Relaxed surfaces of Be2TeSe (I-42d)

Miller indices refer to the conventional cell with roughly a = 5.4 Å, c = 10.8 Å. A slab's termination, or an adsorbate's site, needn't be the most stable one. Unless it was free, the lattice is the bulk crystal's, which may come from another functional.

A (110) slab (12 Be, 6 Se and 6 Te atoms), relaxed in r2SCAN:
24
Lattice="6.6232 0 0 -2.2003 6.247 0 0 0 24.0412" pbc="T T F"
Te 1.145 6.243 7.012
Se 5.499 3.117 7.187
Be -0.876 5.194 7.64
Be 3.578 2.268 7.741
Be -0.001 2.462 9.002
Se 2.145 3.169 9.127
Te 6.559 0.05 9.187
Be 2.079 5.446 9.15
Se 3.255 0.038 11.018
Be 3.196 2.297 10.96
Te 5.475 3.162 11.069
Be -1.096 5.597 11.215
Be 2.215 5.597 12.827
Se 6.567 0.038 13.023
Te 2.164 3.162 12.972
Be -0.116 2.297 13.081
Te 3.247 0.05 14.854
Se 5.457 3.169 14.914
Be -1.233 5.446 14.891
Be 3.311 2.462 15.039
Be 0.266 2.268 16.301
Be 2.436 5.194 16.401
Se 2.187 3.117 16.854
Te -2.167 6.243 17.029

A (102) slab (24 Be, 12 Se and 12 Te atoms), relaxed in r2SCAN:
48
Lattice="5.4124 0 0 0 15.2988 0 0 0 24.035" pbc="T T F"
Te 5.394 11.409 7.033
Te 0.022 15.294 6.987
Se 0.028 3.896 7.176
Se 5.395 7.654 7.216
Be 4.409 2.054 7.586
Be 4.473 5.752 7.692
Be 4.236 13.379 7.695
Be 4.31 9.432 7.793
Be 1.26 7.758 9.042
Be 1.399 11.447 9.05
Te 2.625 1.911 9.115
Be 1.137 3.843 9.11
Be 1.274 15.183 9.111
Te 2.622 5.754 9.161
Se 2.625 9.555 9.188
Se 2.625 13.365 9.157
Be 4.14 1.9 11.038
Se 5.344 3.821 11.047
Te 5.352 11.468 11.035
Be 3.983 13.482 10.978
Se 5.35 15.287 10.987
Te 5.347 7.653 11.099
Be 3.833 9.564 11.128
Be 3.99 5.633 11.19
Be 1.284 3.917 12.845
Te 2.641 1.897 12.935
Be 1.127 15.284 12.907
Se 2.638 5.729 12.988
Be 1.434 7.65 12.997
Se 2.643 9.562 13.048
Te 2.645 13.381 13
Be 1.277 11.366 13.057
Se 5.331 15.293 14.847
Te 5.328 3.796 14.874
Be 3.843 5.706 14.925
Te 5.331 7.638 14.92
Be 3.98 9.665 14.924
Se 5.332 11.484 14.878
Be 3.967 1.792 14.993
Be 4.105 13.402 14.985
Be 1.604 0.118 16.242
Be 1.767 3.797 16.343
Be 1.53 11.47 16.34
Be 1.703 7.496 16.449
Se 2.689 1.895 16.819
Se 2.735 5.653 16.859
Te 2.728 9.554 17.048
Te 2.688 13.439 17.002

A (103) slab (32 Be, 16 Se and 16 Te atoms), relaxed in r2SCAN with the first 22 atoms held:
64
Lattice="10.122 0 0 2.8941 10.4307 0 0 0 26.2585" pbc="T T F"
Se 10.835 2.611 11.254
Se 12.282 7.826 11.254
Be 2.841 3.268 11.629
Be 4.288 8.483 11.629
Se 4.326 1.608 12.004
Se 5.774 6.823 12.004
Be 6.374 2.444 12.463
Be 7.821 7.659 12.463
Te 7.94 0.605 12.754
Te 9.387 5.821 12.754
Be 10.149 1.553 13.129
Be 11.597 6.768 13.129
Te 2.879 4.818 13.504
Te 4.326 10.033 13.504
Be 3.722 0.371 13.796
Be 5.169 5.587 13.796
Se 6.493 3.815 14.254
Se 7.94 9.031 14.254
Be 8.622 4.472 14.629
Be 10.069 9.688 14.629
Se 10.107 2.812 15.004
Se 11.554 8.028 15.004
Te 1.247 1.99 7.262
Te 2.941 7.809 7.268
Be 3.246 10.125 7.867
Se 5.075 1.245 8.176
Be 3.389 2.589 8.225
Se 6.562 6.462 8.206
Be 5.052 7.949 8.252
Se 10.123 5.623 8.93
Be 6.961 1.848 8.992
Be 8.474 6.976 9.038
Se 8.636 0.404 9.067
Be 1.976 6.562 9.338
Be 0.491 1.386 9.468
Te 3.522 4.581 9.621
Te 5.058 9.812 9.785
Be 4.41 0.357 10.104
Be 5.778 5.518 10.071
Te 7.242 3.637 10.492
Te 8.677 8.839 10.498
Be 9.572 4.454 10.733
Be 10.977 9.576 10.83
Be 3.456 8.843 15.425
Be 2.014 3.752 15.528
Te 3.585 1.853 15.76
Te 5.053 7.028 15.766
Be 5.782 2.79 16.161
Be 7.26 7.911 16.182
Te 7.189 0.789 16.472
Te 8.722 5.953 16.642
Be 9.652 1.649 16.785
Be 11.07 6.848 16.925
Be 2.876 0.172 17.249
Be 4.288 5.333 17.237
Se 3.605 10.216 17.18
Se 2.168 5.027 17.337
Be 7.798 4.173 18.031
Be 9.136 9.628 18.013
Se 5.67 3.891 18.069
Se 7.068 9.129 18.067
Be 8.905 0.132 18.392
Te 9.33 2.555 18.992
Te 10.871 8.418 18.995
